Relaxed structures: AlAs/AlAs0.8125P0.1875 on AlAs0.8125P0.1875(110)

Each layer is strained to the substrate's lattice, and an alloy is one quasirandom cell.

Bulk AlAs, strained in its (110) plane (AlAs), relaxed in r2SCAN+rVV10:
{"group": "Imm2", "cell": {"a": 3.98, "b": 4.022, "c": 5.628}, "sites": [["Al", "2a", 0, 0, 0.0008], ["As", "2b", 0, 0.5, 0.2492]]}

A superlattice of the two layers (64 Al, 58 As and 6 P atoms), relaxed in r2SCAN:
128
Lattice="7.9592 0 0 0 11.256 0 0 0 32.0027" pbc="T T T"
Al 3.982 0.006 1.009
Al 7.957 0.006 1.009
As 1.99 4.218 1.001
As 5.969 4.217 0.984
Al 3.981 5.639 1.002
Al 7.958 5.639 1.002
As 1.99 9.844 0.986
As 5.969 9.845 0.998
As 0 1.408 3.016
As 3.979 1.408 3.016
Al 1.99 2.824 3.016
Al 5.969 2.823 3.005
As 0.001 7.033 3.014
As 3.979 7.033 3.014
Al 1.99 8.45 3.005
Al 5.969 8.447 3.009
Al 0 0.007 5.024
Al 3.98 0.007 5.024
As 1.99 4.22 5.028
As 5.969 4.219 5.02
Al 0 5.635 5.025
Al 3.979 5.635 5.025
As 1.99 9.846 5.019
As 5.969 9.846 5.021
As 0 1.404 7.036
As 3.98 1.404 7.036
Al 1.99 2.82 7.036
Al 5.969 2.821 7.033
As 0 7.033 7.036
As 3.98 7.033 7.036
Al 1.99 8.449 7.033
Al 5.969 8.449 7.034
Al 0 0.006 9.046
Al 3.98 0.006 9.046
As 1.99 4.218 9.046
As 5.969 4.218 9.046
Al 0 5.634 9.046
Al 3.98 5.634 9.046
As 1.99 9.846 9.046
As 5.969 9.846 9.046
As 0 1.404 11.056
As 3.98 1.404 11.056
Al 1.99 2.82 11.056
Al 5.969 2.821 11.058
As 0 7.033 11.057
As 3.98 7.033 11.057
Al 1.99 8.449 11.059
Al 5.969 8.449 11.058
Al 0 0.007 13.067
Al 3.98 0.007 13.067
As 1.99 4.219 13.064
As 5.969 4.219 13.071
Al 0 5.634 13.066
Al 3.979 5.634 13.066
As 1.99 9.846 13.072
As 5.969 9.846 13.07
As 0.001 1.409 15.074
As 3.979 1.409 15.074
Al 1.99 2.826 15.077
Al 5.969 2.825 15.087
As 0.001 7.033 15.076
As 3.979 7.033 15.076
Al 5.969 8.449 15.082
Al 1.99 8.452 15.088
Al 3.983 0.009 17.08
Al 7.955 0.009 17.08
As 1.99 4.22 17.088
As 5.969 4.219 17.106
Al 3.981 5.644 17.088
Al 7.958 5.644 17.088
As 1.99 9.847 17.104
As 5.969 9.846 17.092
As 3.989 1.39 19.097
As 7.95 1.39 19.097
Al 1.99 2.796 19.082
Al 5.969 2.833 19.133
As 3.987 7.045 19.097
As 7.952 7.045 19.097
Al 1.99 8.464 19.137
Al 5.969 8.476 19.126
As 1.99 4.22 21.063
P 5.969 4.218 21.07
Al 4.022 5.593 21.065
Al 7.917 5.593 21.065
P 1.99 9.849 21.071
P 5.969 9.85 21.069
Al 0 11.184 21.066
Al 3.98 11.184 21.066
As 3.988 1.393 23.032
As 7.951 1.393 23.032
Al 1.99 2.8 23.046
Al 5.969 2.835 23.009
As 3.986 7.045 23.033
As 7.953 7.045 23.033
Al 1.99 8.465 23.006
Al 5.969 8.474 23.011
Al 3.986 0.009 25.045
Al 7.953 0.009 25.045
As 1.99 4.22 25.045
As 5.969 4.218 25.045
Al 3.982 5.648 25.045
Al 7.957 5.648 25.045
As 1.99 9.845 25.045
As 5.969 9.844 25.045
Al 1.99 2.8 27.045
As 3.988 1.393 27.058
As 7.951 1.393 27.058
Al 5.969 2.835 27.081
As 3.986 7.045 27.056
As 7.953 7.045 27.056
Al 1.99 8.465 27.083
Al 5.969 8.474 27.078
As 1.99 4.221 29.028
P 5.969 4.218 29.02
Al 4.022 5.594 29.026
Al 7.916 5.594 29.026
P 1.99 9.849 29.019
P 5.969 9.85 29.021
Al 0 11.184 29.024
Al 3.98 11.184 29.024
As 3.989 1.388 30.994
As 7.95 1.388 30.994
Al 1.99 2.793 31.007
Al 5.969 2.831 30.956
As 3.987 7.045 30.994
As 7.952 7.045 30.994
Al 1.99 8.462 30.953
Al 5.969 8.475 30.965
